Relaxed crystal structures

ZnAl2Se4 (Fd-3m), relaxed in r2SCAN+rVV10:
{"group": "Fd-3m", "origin": 2, "cell": {"a": 10.555}, "sites": [["Zn", "8a", 0.125, 0.125, 0.125], ["Al", "16d", 0.5, 0.5, 0.5], ["Se", "32e", 0.2588, 0.2588, 0.2588]]}

Zn2TeSe (R3m), relaxed in r2SCAN+rVV10:
{"group": "R3m", "cell": {"a": 4.151, "c": 20.311}, "sites": [["Zn", "3a", 0, 0, 0], ["Zn", "3a", 0, 0, 0.4894], ["Te", "3a", 0, 0, 0.6189], ["Se", "3a", 0, 0, 0.1201]]}
